Relaxed structures from a DFT study of gaseous Si(OMe)3(OEt); name: ethoxytrimethoxysilane

They can include metastable forms and fragments. An ion may have rearranged or come apart. Learned potentials proposed many of the starting structures.

The neutral form of Si(OMe)3(OEt) (5 C, 14 H, 4 O and 1 Si atoms, singlet), relaxed in ωB97X-D3(BJ):
24
pbc="F F F"
Si 0.391 0.254 0.055
C 2.624 -0.923 -0.818
O 1.318 -0.44 -1.092
H 3.049 -1.321 -1.752
H 2.598 -1.727 -0.064
H 3.279 -0.115 -0.448
C 0.941 2.847 -0.27
O 0.948 1.699 0.564
H -0.084 3.105 -0.581
H 1.554 2.687 -1.174
H 1.366 3.689 0.298
C -0.251 -0.409 2.562
O 0.402 -0.74 1.347
H 0.117 0.55 2.963
H -1.343 -0.337 2.418
H -0.044 -1.204 3.294
C -2.46 -1.504 -0.492
C -1.788 -0.46 -1.369
O -1.08 0.505 -0.594
H -3.037 -2.21 -1.11
H -3.15 -1.024 0.22
H -1.713 -2.076 0.081
H -2.54 0.094 -1.954
H -1.096 -0.94 -2.083

The cation of Si(OMe)3(OEt) (5 C, 14 H, 4 O and 1 Si atoms, charge +1, doublet), relaxed in ωB97X-D3(BJ):
24
pbc="F F F"
Si 0.475 -0.047 0.012
C 2.482 1.46 1.137
O 1.829 0.228 0.795
H 2.395 1.619 2.221
H 3.542 1.37 0.866
H 2.033 2.308 0.598
C 1.067 -2.715 -0.159
O 0.336 -1.535 -0.54
H 2.016 -2.447 0.326
H 1.262 -3.293 -1.072
H 0.45 -3.312 0.527
C 0.339 1.38 -2.306
O -0.096 1.079 -0.967
H 1.359 1.793 -2.29
H 0.312 0.474 -2.928
H -0.35 2.129 -2.717
C -2.903 -0.598 0.454
C -2.014 0.517 1.165
O -0.767 -0.032 1.28
H -3.911 -0.16 0.418
H -2.516 -0.783 -0.556
H -2.896 -1.515 1.056
H -2.431 0.674 2.172
H -2.013 1.403 0.511
